Relaxed surfaces of ZrGa3 (I4/mmm)

Miller indices refer to the conventional cell with roughly a = 3.9 Å, c = 9.0 Å. A slab's termination, or an adsorbate's site, needn't be the most stable one. Unless it was free, the lattice is the bulk crystal's, which may come from another functional.

A (112) slab (12 Ga and 4 Zr atoms), relaxed in RPBE:
16
Lattice="5.4063 0 0 0 5.587 0 0 0 22.175" pbc="T T F"
Ga 0.4 2.793 7.322
Ga 2.689 1.308 7.5
Ga 2.689 4.279 7.5
Zr 5.36 0 7.676
Zr 4.019 2.793 9.674
Ga 1.256 1.388 9.923
Ga 1.256 4.199 9.923
Ga 3.809 0 9.995
Ga 2.673 2.793 12.18
Ga 5.226 1.405 12.252
Ga 5.226 4.182 12.252
Zr 2.464 0 12.501
Zr 1.122 2.793 14.499
Ga 3.793 1.486 14.675
Ga 3.793 4.101 14.675
Ga 0.676 0 14.853

A (112) slab with CO added as an adsorbate (1 C, 12 Ga, 1 O and 4 Zr atoms), relaxed in RPBE with the first 8 atoms held:
18
Lattice="5.4063 0 0 0 5.587 0 0 0 22.175" pbc="T T F"
Ga 0.4 2.793 6.072
Ga 2.689 1.308 6.25
Ga 2.689 4.279 6.25
Zr 5.36 0 6.426
Zr 4.019 2.793 8.424
Ga 3.809 0 8.745
Ga 1.256 1.388 8.673
Ga 1.256 4.199 8.673
Ga 2.679 2.791 10.933
Ga 5.242 1.388 11.001
Ga 5.242 4.195 11.003
Zr 2.472 5.584 11.244
Zr 1.145 2.787 13.29
Ga 3.825 1.476 13.41
Ga 3.824 4.103 13.408
Ga 0.727 5.582 13.67
C 1.499 2.774 15.524
O 1.669 2.767 16.67
